Relaxed structures: P63/mmc Mg(10-10) on P63/mmc ScTe(10-10)

7 cells of Mg(10-10) on 2 of ScTe(10-10), with [2-423] along [1-210]; the film is strained by +1.7% and −3.4% in the plane and +0.9% along its normal. The learned potential PET-MAD placed the film on the substrate, for up to three pairs of terminations. DFT then relaxed up to 6 Å on each side of the interface, with the rest of the substrate held and the rest of the film rigid, and the same atoms of each slab alone.

The interface (Mg70Sc32Te32), relaxed in r2SCAN+rVV10:
134
Lattice="8.2443 0 0 0 13.7181 0 0 0 43.2" pbc="T T F"
Te 2.059 10.29 7.501
Te 6.181 10.29 7.501
Sc 4.118 8.648 8.852
Sc 8.24 8.648 8.852
Sc 4.118 11.931 8.862
Sc 8.24 11.931 8.862
Te 2.059 0.195 9.505
Te 6.181 0.195 9.505
Te 2.058 6.666 9.508
Te 6.18 6.666 9.508
Sc 4.118 1.539 11.051
Sc 8.24 1.539 11.051
Sc 4.119 5.322 11.052
Sc 8.241 5.322 11.052
Te 4.12 10.285 11.123
Te 8.242 10.285 11.123
Te 2.057 3.429 11.993
Te 6.179 3.429 11.993
Sc 2.06 8.367 11.996
Sc 6.182 8.367 11.996
Sc 2.06 12.211 11.988
Sc 6.182 12.211 11.988
Te 4.121 6.882 13.326
Te 8.243 6.882 13.326
Te 4.12 13.696 13.324
Te 8.242 13.696 13.324
Sc 2.061 1.636 14.437
Sc 6.183 1.636 14.437
Sc 2.061 5.223 14.437
Sc 6.183 5.223 14.437
Te 2.061 10.289 14.437
Te 6.183 10.289 14.437
Te 0 3.429 15.627
Te 4.122 3.429 15.627
Sc 0 8.495 15.627
Sc 4.122 8.495 15.627
Sc 0 12.082 15.627
Sc 4.122 12.082 15.627
Te 2.056 0.047 16.774
Te 6.183 0.021 16.799
Te 2.063 6.811 16.773
Te 6.18 6.836 16.803
Te 0.006 10.303 18.001
Te 4.107 10.271 18
Sc 4.125 1.528 18.127
Sc 8.24 5.333 18.134
Sc 8.232 1.52 18.154
Sc 4.124 5.337 18.158
Te 2.056 3.425 18.999
Sc 2.018 8.406 19.038
Sc 2.094 12.166 19.037
Te 6.181 3.432 19.066
Sc 6.22 8.46 19.104
Sc 6.132 12.117 19.099
Te 8.236 13.339 20.545
Te 0.002 7.144 20.611
Te 4.116 7.233 20.551
Te 4.106 13.434 20.606
Sc 1.966 1.575 21.18
Sc 2.135 5.277 21.172
Sc 6.264 1.57 21.26
Sc 6.088 5.284 21.272
Te 4.069 3.324 22.179
Te 0.032 3.526 22.189
Mg 7.301 9.274 23.588
Mg 4.988 11.235 23.58
Mg 1.458 7.33 23.738
Mg 2.59 13.186 23.725
Mg 0.202 1.279 23.994
Mg 3.852 5.523 24.014
Mg 6.157 3.401 24.201
Mg 2.021 10.261 24.575
Mg 5.584 0.402 24.716
Mg 6.71 6.397 24.732
Mg 4.408 8.422 24.735
Mg 7.878 12.094 24.735
Mg 3.145 2.323 24.855
Mg 0.905 4.47 24.875
Mg 0.252 8.313 26.515
Mg 3.789 12.194 26.508
Mg 6.142 10.253 26.583
Mg 1.418 0.399 26.684
Mg 7.349 2.401 26.721
Mg 4.935 4.38 26.721
Mg 2.62 6.386 26.694
Mg 4.385 1.404 27.57
Mg 2.019 3.389 27.6
Mg 7.895 5.379 27.577
Mg 5.555 7.344 27.574
Mg 3.2 9.313 27.557
Mg 0.835 11.193 27.56
Mg 6.727 13.16 27.572
Mg 0.252 1.433 29.423
Mg 6.141 3.393 29.423
Mg 3.785 5.352 29.423
Mg 1.43 7.312 29.423
Mg 7.319 9.272 29.423
Mg 4.963 11.232 29.423
Mg 2.608 13.191 29.423
Mg 5.552 0.452 30.372
Mg 3.197 2.412 30.372
Mg 0.841 4.372 30.372
Mg 6.73 6.331 30.372
Mg 4.375 8.291 30.372
Mg 2.019 10.251 30.372
Mg 7.908 12.21 30.372
Mg 1.429 0.455 32.194
Mg 7.318 2.415 32.194
Mg 4.963 4.375 32.194
Mg 2.607 6.334 32.194
Mg 0.252 8.294 32.194
Mg 6.14 10.254 32.194
Mg 3.785 12.213 32.194
Mg 4.373 1.432 33.103
Mg 2.018 3.392 33.103
Mg 7.907 5.352 33.103
Mg 5.551 7.311 33.103
Mg 3.196 9.271 33.103
Mg 0.84 11.231 33.103
Mg 6.729 13.19 33.103
Mg 0.251 1.434 34.999
Mg 6.139 3.393 34.999
Mg 3.784 5.353 34.999
Mg 1.428 7.313 34.999
Mg 7.317 9.273 34.999
Mg 4.962 11.232 34.999
Mg 2.606 13.192 34.999
Mg 5.551 0.454 35.814
Mg 3.195 2.413 35.814
Mg 0.84 4.373 35.814
Mg 6.729 6.333 35.814
Mg 4.373 8.293 35.814
Mg 2.018 10.252 35.814
Mg 7.907 12.212 35.814

The strained slab of P63/mmc Mg(10-10) alone (Mg70), relaxed in r2SCAN+rVV10:
70
Lattice="8.2443 0 0 0 13.7181 0 0 0 25.6" pbc="T T F"
Mg 0.243 1.431 6.831
Mg 6.132 3.39 6.832
Mg 3.776 5.349 6.831
Mg 1.421 7.31 6.83
Mg 7.31 9.27 6.83
Mg 4.954 11.229 6.83
Mg 2.598 13.189 6.83
Mg 5.542 0.45 7.647
Mg 3.187 2.41 7.648
Mg 0.831 4.371 7.649
Mg 6.72 6.33 7.647
Mg 4.364 8.29 7.647
Mg 2.009 10.249 7.648
Mg 7.898 12.209 7.647
Mg 1.419 0.448 9.586
Mg 7.308 2.408 9.587
Mg 4.952 4.368 9.587
Mg 2.596 6.328 9.586
Mg 0.24 8.287 9.586
Mg 6.13 10.247 9.586
Mg 3.775 12.207 9.586
Mg 4.363 1.428 10.484
Mg 2.007 3.388 10.484
Mg 7.896 5.348 10.484
Mg 5.54 7.308 10.484
Mg 3.185 9.268 10.484
Mg 0.83 11.227 10.484
Mg 6.719 13.187 10.484
Mg 0.24 1.428 12.324
Mg 6.129 3.388 12.324
Mg 3.773 5.347 12.324
Mg 1.418 7.307 12.324
Mg 7.307 9.267 12.324
Mg 4.951 11.227 12.324
Mg 2.596 13.186 12.324
Mg 5.54 0.447 13.274
Mg 3.185 2.407 13.274
Mg 0.83 4.367 13.274
Mg 6.718 6.326 13.274
Mg 4.363 8.286 13.274
Mg 2.007 10.246 13.274
Mg 7.896 12.206 13.274
Mg 1.418 0.45 15.096
Mg 7.306 2.41 15.096
Mg 4.951 4.37 15.096
Mg 2.595 6.329 15.096
Mg 0.24 8.289 15.096
Mg 6.129 10.249 15.096
Mg 3.773 12.209 15.096
Mg 4.362 1.427 16.005
Mg 2.006 3.387 16.005
Mg 7.895 5.347 16.005
Mg 5.539 7.306 16.005
Mg 3.184 9.266 16.005
Mg 0.828 11.226 16.005
Mg 6.717 13.186 16.005
Mg 0.239 1.429 17.901
Mg 6.128 3.388 17.901
Mg 3.772 5.348 17.901
Mg 1.417 7.308 17.901
Mg 7.305 9.268 17.901
Mg 4.95 11.227 17.901
Mg 2.594 13.187 17.901
Mg 5.539 0.449 18.716
Mg 3.184 2.409 18.716
Mg 0.828 4.368 18.716
Mg 6.717 6.328 18.716
Mg 4.361 8.288 18.716
Mg 2.006 10.248 18.716
Mg 7.895 12.207 18.716
